Relaxed structures: amorphous Fe74P18C8

A learned potential made each cell by melting and quenching, and DFT then relaxed it at 0 K.

A cell of the glass, with its volume free (8 C, 74 Fe and 18 P atoms), relaxed in r2SCAN:
100
Lattice="10.4445 0 0 0 10.4445 0 0 0 10.4445" pbc="T T T"
P 3.872 2.289 0.178
Fe 0.429 2.616 0.219
Fe 1.017 5.673 0.188
Fe 1.171 8.462 0.21
P 5.848 9.96 0.224
Fe 3.634 9.312 0.32
P 9.516 4.511 0.369
Fe 2.14 0.818 0.451
Fe 6.127 2.35 0.502
Fe 3.277 6.634 0.565
Fe 2.476 3.878 0.799
P 10.189 0.437 1.034
Fe 9.28 6.673 1.235
Fe 7.884 0.384 1.289
Fe 4.921 4.366 1.413
Fe 7.08 8.414 1.407
Fe 7.667 4.713 1.743
P 5.712 6.547 1.809
C 2.734 8.419 1.812
C 2.031 5.357 1.947
Fe 9.024 2.516 2.116
Fe 5.695 0.401 2.304
Fe 3.927 2.266 2.341
Fe 1.23 7.078 2.274
Fe 9.392 8.761 2.271
Fe 1.173 9.655 2.286
Fe 0.219 4.503 2.387
Fe 4.772 8.523 2.35
Fe 1.283 1.845 2.534
Fe 3.315 0.073 2.741
Fe 3.644 6.12 2.95
Fe 6.565 2.735 2.963
C 7.569 1.06 3.093
Fe 9.523 0.492 3.336
Fe 7.47 7.141 3.44
Fe 2.353 4.025 3.498
Fe 6.083 5.132 3.573
Fe 9.761 6.623 3.731
C 0.6 8.345 3.714
Fe 2.702 8.288 3.789
Fe 7.181 9.621 3.777
Fe 8.468 4.34 4.018
P 4.585 3.339 4.145
Fe 0.168 2.523 4.502
Fe 5.271 1.199 4.647
Fe 5.247 7.567 4.61
Fe 1.362 10.267 4.643
Fe 2.762 1.806 4.751
P 0.268 4.834 4.76
Fe 9.463 8.861 4.806
P 3.813 9.923 4.823
Fe 8.044 1.729 4.856
Fe 4.497 5.13 5.305
P 3.127 6.697 5.251
Fe 1.015 7.368 5.441
Fe 6.479 3.508 5.536
P 9.801 0.543 5.627
P 7.404 8.166 5.667
Fe 7.251 5.86 5.761
Fe 5.687 9.557 6.016
Fe 1.912 3.856 6.05
Fe 9.22 3.64 6.259
C 7.688 2.5 6.614
Fe 3.161 8.531 6.602
C 2.648 2.197 6.732
Fe 3.632 0.567 6.842
Fe 4.364 2.992 6.839
Fe 0.734 9.467 6.802
Fe 0.901 1.551 6.867
Fe 9.309 7.513 6.862
Fe 6.299 1.158 6.983
Fe 0.505 5.579 6.973
Fe 5.389 7.319 7.144
P 5.459 4.955 7.256
Fe 3.245 5.785 7.358
P 8.715 5.34 7.554
Fe 8.927 1.466 7.656
Fe 7.436 8.848 8.012
Fe 6.882 3.304 8.201
Fe 5.04 9.573 8.437
Fe 1.591 7.082 8.509
C 0.204 2.087 8.616
Fe 10.335 3.917 8.615
Fe 6.93 5.952 8.569
P 10.43 8.545 8.63
Fe 2.408 9.882 8.714
C 8.648 10.327 8.69
Fe 4.79 1.464 8.839
Fe 2.255 2.362 8.753
P 3.657 7.753 8.806
P 2.09 4.709 8.932
Fe 0.157 0.327 9.184
Fe 7.108 0.707 9.247
Fe 4.427 4.099 9.239
Fe 9.598 6.546 9.22
P 7.731 7.399 10.001
Fe 8.35 2.654 10.056
Fe 5.469 7.571 10.081
P 6.621 4.484 10.158
Fe 8.988 9.212 10.178

A cell of the glass, with its volume free (8 C, 74 Fe and 18 P atoms), relaxed in r2SCAN:
100
Lattice="10.4136 0 0 0 10.4136 0 0 0 10.4136" pbc="T T T"
Fe 8.438 2.281 0.095
Fe 4.498 5.723 0.102
Fe 8.311 4.688 0.224
P 4.261 2.531 0.495
Fe 10.03 0.192 0.64
Fe 8.919 8.424 0.744
Fe 6.164 8.852 0.712
Fe 3.84 0.151 1.04
Fe 2.068 6.193 1.027
Fe 1.32 8.867 1.218
Fe 0.528 2.364 1.277
Fe 6.307 1.65 1.375
Fe 3.939 8.017 1.419
Fe 2.638 3.874 1.489
P 1.799 0.647 1.706
Fe 6.211 6.139 1.744
Fe 10.319 4.816 1.763
Fe 5.135 3.868 2.096
Fe 8.514 6.374 2.074
P 0.242 7.051 2.098
Fe 8.008 10.305 2.078
P 8.977 1.912 2.183
Fe 7.594 3.778 2.332
C 1.103 3.612 2.593
Fe 3.86 5.752 2.567
P 7.245 8.195 2.61
Fe 4.028 1.79 2.759
Fe 5.624 10.091 2.825
Fe 2.248 7.556 3.291
Fe 0.063 0.413 3.37
C 8.711 4.868 3.369
Fe 9.529 8.52 3.387
Fe 3.018 9.942 3.371
Fe 1.755 2.145 3.577
Fe 5.158 7.757 3.645
Fe 9.914 3.313 3.678
Fe 1.786 4.87 3.841
P 6.029 2.769 3.906
Fe 7.89 1.491 4.058
Fe 5.787 5.085 4.202
Fe 9.972 5.974 4.159
C 4.714 9.606 4.428
Fe 3.778 3.587 4.502
Fe 7.543 6.799 4.489
Fe 7.654 9.487 4.556
P 3.584 6.138 4.727
C 3.122 1.754 4.798
P 1.053 8.967 4.768
Fe 4.891 1.11 4.965
Fe 7.886 3.953 5.081
Fe 3.476 8.527 5.422
Fe 2.009 0.361 5.52
Fe 1.546 6.848 5.546
P 9.567 2.229 5.652
Fe 9.746 10.4 5.668
Fe 0.381 4.172 5.931
Fe 9.565 7.926 5.92
C 6.802 5.475 6.01
C 10.333 6.069 6.013
Fe 5.77 9.508 6.06
Fe 5.098 6.3 6.263
Fe 7.493 1.357 6.425
Fe 5.798 3.473 6.406
Fe 3.001 4.795 6.494
Fe 8.641 5.686 6.624
Fe 3.175 2.081 6.825
C 4.835 8.083 6.881
P 8.051 9.508 6.871
Fe 7.009 7.501 6.963
P 5.305 1.183 7.211
Fe 1.131 9.024 7.215
C 2.078 0.386 7.404
Fe 0.627 1.634 7.366
Fe 2.991 7.164 7.42
Fe 3.711 9.703 7.627
P 1.627 3.625 7.719
Fe 8.801 3.197 7.829
Fe 0.634 6.194 7.818
Fe 6.688 4.998 8.15
P 4.426 5.425 8.177
Fe 8.99 7.961 8.344
Fe 4.437 3.283 8.547
Fe 6.423 9.729 8.516
Fe 9.132 0.215 8.571
Fe 6.822 2.04 8.747
P 8.962 5.603 8.743
Fe 5.145 7.457 8.72
Fe 2.379 5.204 9.231
Fe 4.468 1.02 9.276
Fe 2.01 0.115 9.365
P 10.397 1.971 9.451
P 0.265 8.887 9.495
Fe 2.416 7.903 9.593
Fe 2.291 2.582 9.694
Fe 0.196 4.235 9.826
P 4.358 9.241 9.789
Fe 7.268 6.879 9.928
Fe 10.395 6.678 10.234
P 7.569 0.142 10.275
Fe 6.172 3.845 10.303

A cell of the glass, with its volume free (8 C, 74 Fe and 18 P atoms), relaxed in r2SCAN:
100
Lattice="10.4056 0 0 0 10.4056 0 0 0 10.4056" pbc="T T T"
Fe 2.175 7.161 0.111
Fe 8.077 0.823 0.216
P 1.373 3.174 0.324
P 8.359 8.955 0.319
Fe 3.255 4.513 0.404
Fe 5.412 0.884 0.495
Fe 7.211 6.956 0.578
Fe 10.172 7.527 0.617
Fe 4.08 9.183 0.559
Fe 0.286 1.247 0.817
Fe 3.002 1.448 0.771
Fe 7.052 2.975 0.785
Fe 0.785 5.307 1.314
C 3.648 7.569 1.389
Fe 1.651 9.455 1.438
Fe 5.678 4.892 1.505
Fe 8.544 4.864 1.614
C 6.858 1.273 1.749
Fe 6.753 9.66 1.808
Fe 5.486 7.676 2.13
Fe 9.658 9.83 2.125
Fe 8.894 2.152 2.288
Fe 5.089 2.491 2.309
Fe 3.098 6.043 2.293
Fe 8.5 7.715 2.445
Fe 2.205 3.425 2.468
Fe 4.532 10.365 2.624
Fe 0.838 7.313 2.777
P 10.343 3.848 2.889
P 7.086 6.061 2.953
Fe 3.291 8.312 3.244
Fe 0.773 1.468 3.261
P 3.092 1.519 3.269
P 4.103 4.307 3.263
Fe 7.275 3.795 3.446
Fe 6.815 1.091 3.636
P 1.139 9.478 3.62
P 7.828 9.431 3.848
Fe 9.283 5.696 3.911
Fe 1.449 5.285 4.066
Fe 5.001 6.278 4.059
C 8.278 2.27 4.161
C 5.824 2.744 4.161
C 3.001 6.634 4.226
Fe 9.791 8.319 4.406
Fe 9.202 0.663 4.48
Fe 5.618 9.3 4.613
Fe 7.268 7.389 4.787
Fe 2.975 10.095 4.826
Fe 4.725 1.428 4.946
C 0.183 6.563 4.949
Fe 2.545 3.249 4.969
Fe 9.632 3.315 5.088
Fe 5.082 4.06 5.327
Fe 1.699 7.598 5.365
Fe 7.156 2.628 5.729
P 0.804 1.861 5.781
Fe 7.715 5.038 5.782
Fe 0.622 10.092 5.776
Fe 3.285 5.638 5.936
Fe 4.038 7.935 5.89
P 5.762 6.386 6.168
Fe 8.335 9.201 6.154
Fe 9.364 6.941 6.434
Fe 6.657 0.472 6.554
Fe 0.867 5.327 6.568
P 4.433 10.11 6.648
Fe 2.847 1.495 6.723
Fe 9.114 1.306 6.803
C 8.652 3.448 6.786
P 3.553 3.772 7.096
C 2.647 7.118 7.198
Fe 6.215 8.458 7.163
Fe 2.251 9.202 7.29
Fe 5.157 2.186 7.368
P 10.136 8.993 7.525
Fe 5.878 4.619 7.6
Fe 0.139 3.09 7.715
Fe 9.022 5.023 7.905
Fe 1.127 0.759 8.124
Fe 0.932 7.133 8.288
Fe 7.676 2.756 8.374
Fe 8.151 10.08 8.431
Fe 3.133 5.628 8.467
Fe 3.932 8.129 8.61
Fe 8.51 7.527 8.74
P 6.206 6.806 8.751
Fe 3.931 0.517 8.876
P 6.299 0.971 8.935
Fe 2.738 2.808 8.924
P 9.617 1.411 9.099
Fe 1.024 4.896 9.248
Fe 5.079 3.179 9.719
Fe 7.186 4.874 9.67
Fe 10.301 9.605 9.74
Fe 6.194 9.053 9.757
P 2.198 9.792 9.751
P 9.374 5.7 10.046
Fe 9.459 3.365 10.248
Fe 4.659 6.522 10.376

A cell of the glass, with its volume free (8 C, 74 Fe and 18 P atoms), relaxed in r2SCAN:
100
Lattice="10.414 0 0 0 10.414 0 0 0 10.414" pbc="T T T"
Fe 5.628 4.026 0.007
P 6.403 1.842 0.102
Fe 9.94 5.7 0.234
Fe 2.941 3.838 0.4
Fe 0.362 3.354 0.612
Fe 5.215 10.249 0.561
Fe 10.114 10.166 0.624
Fe 7.236 6.149 0.941
Fe 7.976 3.477 0.958
Fe 7.254 8.727 0.983
P 2.991 7.596 1.227
Fe 1.654 1.122 1.295
Fe 4.327 5.799 1.318
Fe 3.944 1.902 1.412
Fe 0.718 7.909 1.422
Fe 7.749 0.783 1.527
C 4.649 3.802 1.651
Fe 1.541 5.479 1.736
P 9.005 7.147 1.802
C 9.413 0.463 2.345
C 5.869 6.464 2.271
Fe 4.934 8.182 2.306
Fe 9.66 2.298 2.367
Fe 2.415 9.424 2.514
Fe 6.224 4.547 2.601
Fe 9.426 4.846 2.677
P 4.557 0.105 2.791
Fe 5.934 2.13 2.814
Fe 1.448 3.004 2.837
Fe 9.022 9.125 2.845
Fe 3.509 4.217 3.116
Fe 6.62 9.762 3.186
Fe 7.371 7.029 3.4
Fe 0.492 0.281 3.52
P 7.909 3.212 3.478
Fe 2.607 7.065 3.512
Fe 0.017 7.257 3.742
Fe 3.364 1.669 3.858
Fe 8.228 1.004 3.996
Fe 0.989 4.978 4.131
Fe 5.006 6.141 4.053
C 10.086 9.094 4.503
P 5.616 8.312 4.591
Fe 10.122 2.709 4.909
Fe 7.165 4.894 4.868
Fe 3.653 9.781 4.94
Fe 5.594 0.903 4.959
Fe 1.517 8.874 5.031
Fe 4.871 3.568 5.1
P 3.09 5.363 5.066
Fe 8.233 8.649 5.131
P 1.663 1.052 5.304
Fe 2.36 3.219 5.411
Fe 9.298 5.967 5.488
Fe 7.278 2.638 5.823
Fe 9.954 0.193 5.883
Fe 1.407 6.61 5.937
Fe 3.808 7.468 5.857
P 7.58 0.324 6.003
Fe 6.601 7.078 6.077
C 5.439 2.229 6.363
P 5.382 5.393 6.494
Fe 10.235 8.321 6.649
Fe 3.702 1.439 6.692
P 9.051 3.712 6.709
Fe 0.737 4.454 6.657
Fe 5.5 9.351 6.695
C 3.503 9.099 6.932
Fe 1.914 10.202 7.166
Fe 0.763 2.098 7.306
P 8.383 7.166 7.3
Fe 7.492 5.069 7.439
Fe 3.26 5.245 7.39
Fe 8.756 1.507 7.568
Fe 7.874 9.297 7.622
Fe 5.171 3.547 7.713
Fe 6.142 0.993 7.79
C 1.596 5.94 7.829
Fe 2.032 7.954 7.849
P 2.857 3.128 7.975
Fe 10.252 6.311 8.242
Fe 4.425 7.638 8.225
Fe 10.299 10.064 8.463
Fe 4.006 10.039 8.644
Fe 7.189 2.972 8.748
Fe 9.53 3.706 8.859
Fe 6.56 6.841 9.017
Fe 1.341 4.376 9.087
P 6.109 9.086 9.174
Fe 1.974 1.433 9.326
Fe 4.431 2.004 9.398
P 4.457 5.634 9.369
Fe 7.956 0.183 9.632
P 10.021 1.631 9.551
P 7.912 5.02 9.613
Fe 8.628 7.897 9.584
P 0.456 8.077 9.575
Fe 2.287 6.449 9.805
Fe 2.269 9.342 10.162
C 3.401 0.548 10.371
